Relaxed surfaces of Sc3AsTe2 (C2/m)

Miller indices refer to the conventional cell with roughly a = 7.0 Å, b = 12.2 Å, c = 7.1 Å, beta = 109.3°. A slab's termination, or an adsorbate's site, needn't be the most stable one. Unless it was free, the lattice is the bulk crystal's, which may come from another functional.

A (10-1) slab (8 As, 24 Sc and 16 Te atoms), relaxed in r2SCAN:
48
Lattice="8.177 0 0 0 12.1477 0 0 0 23.91" pbc="T T F"
Te 6.163 6.074 7.24
Te 2.09 6.074 7.354
Te 2.079 1.978 7.481
Te 2.079 10.17 7.481
As 6.176 2.003 7.562
As 6.176 10.145 7.562
Sc 4.29 3.889 7.837
Sc 4.29 8.259 7.837
Sc 4.393 0 7.863
Sc 7.954 0 7.866
Sc 8.083 3.947 7.972
Sc 8.083 8.201 7.972
Sc 6.25 2.19 10.296
Sc 1.746 6.074 10.295
Sc 6.401 6.074 10.263
Sc 6.25 9.957 10.296
Te 4.081 0 10.649
Sc 1.918 2.16 10.579
As 0.004 4.048 10.601
Te 4.079 4.142 10.625
Te 4.079 8.006 10.625
As 0.004 8.1 10.601
Sc 1.918 9.988 10.579
Te 8.158 0 10.672
Te 2.031 6.074 13.238
Te 6.111 1.932 13.285
As 2.009 2.026 13.309
Sc 0.094 3.914 13.331
Te 6.109 6.074 13.261
Sc 0.094 8.234 13.331
As 2.009 10.122 13.309
Te 6.111 10.216 13.285
Sc 0.266 0 13.615
Sc 3.789 0 13.647
Sc 3.939 3.883 13.614
Sc 3.939 8.264 13.614
Sc 2.107 2.127 15.938
Sc 2.107 10.021 15.938
Sc 2.236 6.074 16.044
Sc 5.796 6.074 16.047
Sc 5.899 2.185 16.073
Sc 5.899 9.963 16.073
As 4.013 4.071 16.348
As 4.013 8.077 16.348
Te 8.11 4.096 16.429
Te 8.11 8.052 16.429
Te 8.099 0 16.556
Te 4.027 0 16.67

A (10-1) slab with Sc6Te8 beyond the crystal's formula (12 As, 42 Sc and 32 Te atoms), relaxed in r2SCAN:
86
Lattice="12.1477 0 0 0 16.354 0 0 0 23.91" pbc="T T F"
Te 6.228 10.107 7.329
Te 6.078 2.035 7.413
Te 6.021 14.529 7.413
Te 6.153 5.873 7.464
Te 2.079 6.147 7.506
Te 10.171 6.091 7.498
Te 10.115 14.295 7.519
Te 1.985 14.458 7.54
As 10.189 2.007 7.645
As 1.965 2.067 7.726
Sc 3.844 3.909 7.817
Sc 8.344 3.876 7.843
Sc 7.882 12.537 7.828
Sc 0.026 0.178 7.872
Sc 12.144 3.894 7.883
Sc 3.853 0.143 8.016
Sc 8.232 0.097 7.996
Sc 4.352 7.916 8.023
Sc 8.02 7.934 8.06
Te 0.024 8.235 10.286
Sc 6.068 9.901 10.324
Sc 9.981 1.924 10.403
Te 4.117 12.243 10.37
Te 12.139 12.227 10.381
Sc 6.054 14.577 10.364
Sc 6.086 1.781 10.528
Sc 2.162 1.966 10.523
Sc 9.987 10.1 10.51
Sc 2.135 14.367 10.504
As 4.023 0.018 10.649
Te 4.159 4.103 10.561
Te 8.026 4.094 10.609
Sc 2.13 6.265 10.602
Sc 10.046 6.267 10.583
Sc 6.086 6.406 10.577
As 4.023 8.17 10.599
As 8.13 8.16 10.642
Sc 2.18 10.149 10.606
Te 8 12.251 10.577
Sc 10.015 14.399 10.563
As 8.104 16.349 10.622
Te 0.012 0.009 10.661
Te 0.007 4.099 10.663
Te 6.066 10.243 13.247
Te 6.062 14.332 13.249
Te 10.221 2.09 13.333
Sc 3.894 4.193 13.304
As 2.051 6.171 13.311
As 10.092 6.182 13.268
Sc 12.136 7.935 13.333
Sc 3.944 8.077 13.308
Sc 8.175 8.074 13.327
Te 1.915 10.238 13.349
Te 10.195 10.247 13.3
As 2.05 14.324 13.261
As 10.117 14.347 13.288
Sc 8.206 16.297 13.347
Sc 8.235 4.242 13.4
Sc 3.912 12.375 13.387
Sc 12.135 12.561 13.382
Sc 3.939 16.328 13.406
Te 1.957 2.099 13.54
Te 6.083 2.114 13.529
Sc 8.24 12.418 13.507
Sc 0.02 16.118 13.546
Sc 0.005 4.441 13.586
Te 6.05 6.106 13.624
Sc 1.722 6.426 15.887
Sc 10.201 6.407 15.85
Sc 2.221 14.198 15.894
Sc 9.99 14.245 15.914
Sc 6.078 10.448 16.027
Sc 6.047 14.164 16.038
Sc 10.34 1.804 16.082
Sc 2.23 10.432 16.093
Sc 9.878 10.466 16.067
As 4.108 12.274 16.184
As 8.033 12.335 16.265
Te 8.107 0.047 16.391
Te 3.995 8.194 16.404
Te 8.051 8.251 16.412
Te 12.068 8.468 16.446
Te 4.089 16.237 16.37
Te 12.143 12.307 16.497
Te 0.053 16.167 16.497
Te 11.994 4.235 16.581

A (10-1) slab with Sc4Te6 beyond the crystal's formula (16 As, 52 Sc and 38 Te atoms), relaxed in r2SCAN:
106
Lattice="8.177 0 0 0 24.2954 0 0 0 29.6709" pbc="T T F"
Te 6.097 18.599 7.326
Te 2.043 22.162 7.424
Te 1.953 17.882 7.536
Sc 3.718 19.958 7.819
Sc 0.233 20.046 7.922
Te 8.157 0.101 10.13
Te 4.134 0.072 10.234
Te 8.172 12.104 10.216
Te 4.093 12.098 10.317
Sc 6.387 18.13 10.319
Te 4.086 4.14 10.374
Te 4.093 8.047 10.436
Te 4.087 16.144 10.433
As 0.011 4.107 10.468
As 0.004 8.083 10.496
As 8.152 16.09 10.482
Sc 1.763 18.107 10.46
As 8.157 20.23 10.497
Sc 1.904 22.204 10.513
Te 4.123 20.2 10.578
Sc 6.284 2.243 10.721
Sc 6.253 14.253 10.736
Sc 6.299 22.228 10.674
Sc 1.927 2.178 10.836
Sc 1.79 6.096 10.78
Sc 6.398 6.091 10.78
Sc 6.287 9.948 10.781
Sc 1.923 9.994 10.885
Sc 1.93 14.215 10.869
Sc 0.241 0.025 13.132
Sc 0.082 20.413 13.128
Sc 3.765 0.01 13.151
Sc 0.093 3.896 13.203
Sc 0.086 8.262 13.238
Sc 0.07 16.039 13.197
Sc 0.244 12.116 13.29
Sc 3.76 12.136 13.296
Te 6.09 18.22 13.334
As 2.014 22.279 13.298
Te 1.998 18.218 13.394
Te 6.093 1.949 13.498
As 2.023 2.039 13.458
Sc 3.934 3.927 13.488
As 2.025 10.106 13.492
Te 6.101 14.053 13.527
As 2.006 14.172 13.491
Sc 3.95 16.064 13.471
Sc 3.931 20.389 13.532
Te 6.099 22.377 13.455
Te 1.996 6.079 13.586
Te 6.09 6.079 13.567
Sc 3.938 8.222 13.568
Te 6.091 10.211 13.572
Sc 2.106 9.98 16.139
Te 8.113 16.317 16.144
Te 8.123 20.159 16.099
Sc 2.099 22.147 16.103
Te 4.041 24.291 16.085
Te 8.124 24.29 16.104
Sc 2.103 2.146 16.183
As 4.014 4.035 16.213
Te 8.121 4.125 16.173
Te 8.116 7.992 16.216
Sc 2.087 14.306 16.2
As 4.031 16.197 16.18
As 4.012 20.264 16.178
Te 8.124 12.149 16.336
Te 4.039 12.151 16.277
As 4.023 8.09 16.373
Sc 2.277 18.233 16.375
Sc 5.793 18.253 16.381
Sc 5.951 22.108 16.433
Sc 5.944 2.178 16.468
Sc 5.796 6.049 16.539
Sc 2.272 6.064 16.52
Sc 5.955 9.956 16.543
Sc 5.967 14.331 16.474
Sc 4.111 3.896 18.835
Sc 4.107 16.154 18.802
Sc 4.114 20.375 18.786
Sc 7.931 3.831 18.949
Sc 7.961 16.117 18.935
Sc 7.927 20.421 18.89
Sc 4.247 24.274 18.891
Sc 7.816 24.278 18.891
Sc 7.915 8.142 18.997
Te 1.914 10.169 19.093
As 6.027 1.967 19.203
Sc 4.133 8.165 19.157
As 6.057 10.14 19.174
Sc 4.274 12.263 19.211
Te 1.95 14.225 19.238
As 6.062 14.28 19.189
Te 1.944 22.322 19.235
As 6.033 22.287 19.175
Te 1.952 1.934 19.297
Te 1.904 6.002 19.437
Sc 7.827 12.24 19.352
Te 1.944 18.271 19.354
Te 6.058 5.973 19.541
Te 6.043 18.265 19.455
Sc 5.804 10.324 21.749
Sc 2.32 10.412 21.852
Te 4.084 12.487 22.135
Te 3.994 8.207 22.247
Te 8.117 11.771 22.345

A (10-1) slab with Sc4Te8 beyond the crystal's formula (16 As, 52 Sc and 40 Te atoms), relaxed in r2SCAN:
108
Lattice="14.6434 0 0 5.5113 13.5667 0 0 0 26.7904" pbc="T T F"
Te 3.996 5.041 7.406
Te 13.98 11.761 7.406
Te 6.152 1.472 7.519
Te 9.516 3.898 7.531
Te 12.962 6.218 7.531
Te 16.475 8.421 7.519
As 11.799 0.612 7.647
As 15.147 2.866 7.647
Te 4.948 10.895 7.574
Te 8.198 13.083 7.574
Sc 14.529 0.17 7.765
Sc 9.138 1.027 7.836
Sc 12.466 3.235 7.789
Sc 15.764 5.487 7.836
Sc 3.182 2.258 7.928
Sc 16.866 11.469 7.928
Sc 6.67 4.133 7.967
Sc 13.815 8.943 7.967
Te 10.045 6.831 10.344
Sc 11.717 0.414 10.394
Sc 15.362 2.867 10.394
Sc 4.06 4.875 10.402
Te 7.823 10.132 10.389
Sc 14.11 11.64 10.402
Sc 6 1.863 10.454
Te 4.415 7.866 10.487
Sc 16.17 8.709 10.454
Sc 4.863 10.736 10.538
Te 11.205 12.437 10.487
Sc 8.378 13.102 10.538
Te 14.614 0.043 10.573
Te 8.907 1.089 10.642
As 3.333 2.247 10.553
Te 12.344 3.417 10.553
Sc 9.365 4.018 10.633
As 6.722 4.52 10.564
Te 15.793 5.725 10.642
Sc 12.907 6.402 10.633
As 13.437 9.04 10.564
As 16.818 11.325 10.553
Sc 7.185 7.2 10.654
Sc 10.78 9.62 10.654
Sc 3.276 2.112 13.202
Sc 16.965 11.326 13.202
Sc 6.864 4.532 13.278
Sc 13.373 8.913 13.278
Te 11.883 0.645 13.395
Te 6.162 1.722 13.395
Te 15.085 2.8 13.395
Sc 12.169 3.676 13.373
As 9.502 3.991 13.427
Te 3.869 5.107 13.395
As 12.881 6.265 13.427
Sc 10.21 6.587 13.403
Te 7.32 7.43 13.395
Te 16.24 8.506 13.395
Te 10.516 9.582 13.395
Sc 7.626 10.425 13.387
As 4.955 10.746 13.363
Te 13.967 11.904 13.395
As 8.334 13.02 13.363
Sc 5.667 13.335 13.417
Sc 4.463 8.098 13.512
Sc 10.972 12.48 13.512
Sc 9.048 1.333 13.589
Sc 15.514 5.685 13.589
Te 3.418 2.355 16.149
Sc 7.056 7.392 16.136
Sc 10.651 9.812 16.136
Te 16.686 11.287 16.149
Te 14.625 0.028 16.238
As 8.992 1.197 16.237
Te 12.354 3.401 16.217
As 15.661 5.686 16.237
As 4.399 7.971 16.226
Sc 4.929 10.609 16.157
As 11.114 12.491 16.226
Sc 8.471 12.993 16.157
Sc 6.325 1.581 16.337
Sc 9.458 3.909 16.253
Te 6.631 4.574 16.304
Sc 12.974 6.275 16.253
Sc 16.309 8.302 16.337
Te 13.422 9.145 16.304
Sc 11.607 0.577 16.397
Sc 15.252 3.031 16.397
Sc 3.726 5.371 16.388
Te 10.013 6.879 16.401
Te 7.791 10.18 16.447
Sc 13.776 12.136 16.388
Sc 4.021 8.068 18.824
Sc 11.166 12.878 18.824
Sc 9.143 1.187 18.862
Sc 15.614 5.542 18.862
Sc 14.502 0.21 19.001
Sc 3.187 2.418 18.955
Sc 12.439 3.274 19.025
Sc 16.715 11.524 18.955
As 11.821 0.579 19.143
As 15.17 2.833 19.143
Te 9.638 3.928 19.216
Te 12.888 6.116 19.216
Te 6.172 1.972 19.272
Te 16.004 8.59 19.272
Te 4.874 10.794 19.259
Te 8.32 13.113 19.259
Te 3.856 5.25 19.384
Te 13.84 11.97 19.384

A (10-1) slab with Sc8Te8 beyond the crystal's formula (12 As, 44 Sc and 32 Te atoms), relaxed in r2SCAN:
88
Lattice="12.1477 0 0 0 16.354 0 0 0 23.91" pbc="T T F"
Te 6.074 10.204 7.255
Te 6.074 2.018 7.38
Te 6.074 14.371 7.434
Te 6.074 6.005 7.533
Te 2.052 6.107 7.506
Te 10.096 6.107 7.506
Te 2.035 14.298 7.503
Te 10.112 14.298 7.503
As 1.978 2.02 7.6
As 10.169 2.02 7.6
Sc 0 0.18 7.814
Sc 0 3.872 7.836
Sc 3.861 3.899 7.877
Sc 8.286 3.899 7.877
Sc 4.091 12.309 7.892
Sc 8.056 12.309 7.892
Sc 3.904 0.113 8.005
Sc 8.243 0.113 8.005
Sc 4.149 8.101 8.062
Sc 7.998 8.101 8.062
Sc 2.184 1.93 10.342
Sc 9.964 1.93 10.342
Te 0 8.253 10.287
Sc 6.074 9.907 10.349
Sc 2.23 10.125 10.366
Sc 9.918 10.125 10.366
Te 0 12.24 10.408
Sc 6.074 14.625 10.418
Sc 6.074 1.792 10.497
Te 0 0.004 10.598
As 4.029 0 10.624
As 8.119 0 10.624
Te 0 4.096 10.617
Sc 2.114 6.278 10.559
Sc 10.034 6.278 10.559
Sc 6.074 6.38 10.565
Te 4.178 12.281 10.647
Te 7.97 12.281 10.647
Sc 2.117 14.377 10.569
Sc 10.031 14.377 10.569
Te 4.127 4.098 10.67
Te 8.02 4.098 10.67
As 4.045 8.152 10.657
As 8.103 8.152 10.657
Te 1.947 10.244 13.24
Te 10.201 10.244 13.24
Te 1.896 2.06 13.263
Te 10.252 2.06 13.263
As 2.029 6.189 13.253
As 10.118 6.189 13.253
Sc 0 7.961 13.345
Te 6.074 10.246 13.293
As 2.045 14.341 13.286
Te 6.074 14.338 13.312
As 10.103 14.341 13.286
Sc 3.957 16.318 13.341
Sc 8.19 16.318 13.341
Sc 3.96 8.063 13.351
Sc 8.188 8.063 13.351
Sc 0 12.55 13.413
Te 6.074 2.101 13.502
Sc 3.844 4.217 13.544
Sc 8.304 4.217 13.544
Sc 0 16.071 13.492
Sc 0 4.435 13.561
Te 6.074 6.089 13.623
Sc 3.89 12.411 13.568
Sc 8.257 12.411 13.568
Sc 1.925 6.241 15.848
Sc 10.223 6.241 15.848
Sc 2.17 14.229 15.905
Sc 9.978 14.229 15.905
Sc 1.983 2.033 16.018
Sc 10.165 2.033 16.018
Sc 2.213 10.443 16.033
Sc 9.935 10.443 16.033
Sc 6.074 10.469 16.074
Sc 6.074 14.162 16.096
As 4.096 12.322 16.31
As 8.052 12.322 16.31
Te 4.038 0.043 16.407
Te 8.109 0.043 16.407
Te 4.022 8.234 16.404
Te 8.125 8.234 16.404
Te 0 8.337 16.377
Te 0 12.324 16.53
Te 0 16.324 16.476
Te 0 4.137 16.655

A (10-1) slab with Sc4Te8 beyond the crystal's formula (16 As, 52 Sc and 40 Te atoms), relaxed in r2SCAN:
108
Lattice="12.1477 0 0 0 16.354 0 0 0 26.7904" pbc="T T F"
Te 6.074 5.762 7.308
Te 6.074 9.986 7.327
Te 6.074 2.05 7.439
Te 2.02 6.102 7.526
Te 10.127 6.102 7.526
Te 6.074 14.516 7.54
Te 1.985 14.443 7.617
Te 10.163 14.443 7.617
As 1.975 2.053 7.675
As 10.173 2.053 7.675
Sc 0 0.149 7.847
Sc 0 3.901 7.86
Sc 3.845 3.901 7.894
Sc 8.302 3.901 7.894
Sc 4.315 7.846 7.944
Sc 7.833 7.846 7.944
Sc 3.938 0.067 7.986
Sc 8.21 0.067 7.986
Te 0 8.26 10.273
Sc 6.074 9.936 10.262
Te 0 12.226 10.313
Sc 2.188 1.965 10.398
Sc 9.96 1.965 10.398
Sc 6.074 6.395 10.387
Te 4.109 12.243 10.424
Te 8.039 12.243 10.424
Sc 6.074 14.532 10.381
Sc 6.074 1.806 10.504
As 4.009 8.19 10.513
As 8.139 8.19 10.513
As 4.05 0.003 10.631
As 8.097 0.003 10.631
Te 0 4.107 10.638
Sc 2.113 6.264 10.617
Sc 10.035 6.264 10.617
Sc 2.148 14.386 10.561
Sc 10 14.386 10.561
Te 0 0.032 10.664
Te 4.135 4.111 10.683
Te 8.013 4.111 10.683
Sc 2.163 10.164 10.694
Sc 9.985 10.164 10.694
Sc 3.908 8.092 13.152
Sc 8.24 8.092 13.152
Sc 0 12.586 13.219
Te 1.933 2.077 13.326
Te 10.215 2.077 13.326
Sc 0 7.92 13.252
Te 6.074 10.251 13.312
Sc 3.925 16.279 13.344
Sc 8.223 16.279 13.344
As 2.035 6.165 13.395
Te 6.074 6.165 13.395
As 10.113 6.165 13.395
Sc 3.925 12.404 13.447
Sc 8.223 12.404 13.447
As 2.039 14.342 13.395
Te 6.074 14.342 13.395
As 10.108 14.342 13.395
Te 6.074 2.078 13.479
Sc 0 4.409 13.538
Te 1.933 10.252 13.464
Te 10.215 10.252 13.464
Sc 3.908 4.237 13.638
Sc 8.24 4.237 13.638
Sc 0 16.097 13.571
Sc 2.163 2.165 16.097
Sc 9.985 2.165 16.097
Te 4.135 8.218 16.107
Te 8.013 8.218 16.107
Te 0 12.297 16.126
Sc 2.113 6.065 16.173
Sc 10.035 6.065 16.173
Te 0 8.223 16.153
As 4.05 12.326 16.16
As 8.097 12.326 16.16
Sc 2.148 14.297 16.23
Sc 10 14.297 16.23
As 4.009 4.139 16.278
As 8.139 4.139 16.278
Sc 6.074 10.523 16.287
Te 4.109 0.086 16.367
Te 8.039 0.086 16.367
Sc 6.074 5.934 16.404
Sc 2.188 10.364 16.392
Sc 9.96 10.364 16.392
Sc 6.074 14.151 16.409
Te 0 0.103 16.477
Sc 6.074 2.393 16.528
Te 0 4.069 16.517
Sc 4.315 4.483 18.846
Sc 7.833 4.483 18.846
Sc 3.938 12.262 18.805
Sc 8.21 12.262 18.805
Sc 0 8.429 18.93
Sc 3.845 8.428 18.896
Sc 8.302 8.428 18.896
Sc 0 12.18 18.944
As 1.975 10.276 19.115
As 10.173 10.276 19.115
Te 1.985 14.24 19.174
Te 6.074 14.167 19.25
Te 10.163 14.24 19.174
Te 2.02 6.227 19.265
Te 10.127 6.227 19.265
Te 6.074 10.279 19.351
Te 6.074 2.343 19.464
Te 6.074 6.567 19.482
